Relaxed structures: P42/mnm TiO2(100) on P42/mnm MnO2(100)

1 cell of TiO2(100) on 1 of MnO2(100), with [001] along [001]; the film is strained by −3.2% and −4.5% in the plane and +4.6% along its normal. The learned potential PET-MAD placed the film on the substrate, for up to three pairs of terminations. DFT then relaxed up to 6 Å on each side of the interface, with the rest of the substrate held and the rest of the film rigid, and the same atoms of each slab alone.

The interface (10 Mn, 36 O and 8 Ti atoms), relaxed in r2SCAN+rVV10:
54
Lattice="2.8625 0 0 0 4.3807 0 0 0 53.76" pbc="T T F"
O 2.86 2.79 6.506
Mn 1.429 2.264 7.48
O 0.002 1.186 8.251
O 1.431 3.455 8.875
Mn 0 4.377 9.687
O 1.432 0.852 10.533
O 0 3.041 11.045
Mn 1.431 2.19 11.9
O 0 1.333 12.757
O 1.431 3.524 13.233
Mn 0 0 14.09
O 1.431 0.857 14.947
O 0 3.047 15.424
Mn 1.431 2.19 16.281
O 0 1.333 17.137
O 1.431 3.524 17.614
Mn 0 0 18.471
O 1.431 0.857 19.328
O 0 3.047 19.805
Mn 1.431 2.19 20.661
O 0 1.333 21.518
O 1.431 3.524 21.995
Mn 0 0 22.852
O 1.431 0.858 23.702
O 2.862 3.05 24.195
Mn 1.431 2.188 25.044
O 2.862 1.317 25.886
O 1.431 3.496 26.401
Mn 2.862 0.004 27.231
O 1.431 0.882 28.067
O 2.861 3.142 28.66
Ti 1.429 2.191 29.532
O 2.861 1.27 30.4
O 1.429 3.45 31.079
Ti 2.86 0.008 31.939
O 1.429 0.971 32.797
O 2.861 3.162 33.472
Ti 1.43 2.204 34.328
O 2.861 1.288 35.219
O 1.429 3.484 35.832
Ti 2.861 0.013 36.726
O 1.43 0.927 37.619
O 0 3.113 38.232
Ti 1.43 2.204 39.126
O 2.861 1.288 40.017
O 1.429 3.484 40.631
Ti 2.861 0.013 41.525
O 1.43 0.919 42.4
O 2.861 3.108 43.074
Ti 1.425 2.229 43.947
O 2.861 1.157 44.76
O 1.431 3.256 45.514
Ti 2.858 0.08 46.253
O 1.427 0.645 47.236

The strained slab of P42/mnm TiO2(100) alone (16 O and 8 Ti atoms), relaxed in r2SCAN+rVV10:
24
Lattice="2.8625 0 0 0 4.3807 0 0 0 32" pbc="T T F"
O 2.86 2.832 6.685
Ti 1.429 2.267 7.669
O 2.86 1.063 8.409
O 1.429 3.337 9.176
Ti 2.861 0.031 9.978
O 1.429 0.931 10.845
O 2.861 3.123 11.536
Ti 1.43 2.201 12.402
O 2.861 1.285 13.293
O 1.429 3.481 13.906
Ti 2.861 0.011 14.8
O 1.43 0.925 15.693
O 0 3.11 16.306
Ti 1.43 2.201 17.2
O 2.861 1.285 18.091
O 1.429 3.481 18.705
Ti 2.861 0.011 19.598
O 1.43 0.917 20.474
O 2.861 3.106 21.147
Ti 1.425 2.227 22.021
O 2.861 1.155 22.834
O 1.431 3.254 23.587
Ti 2.858 0.077 24.327
O 1.427 0.642 25.311
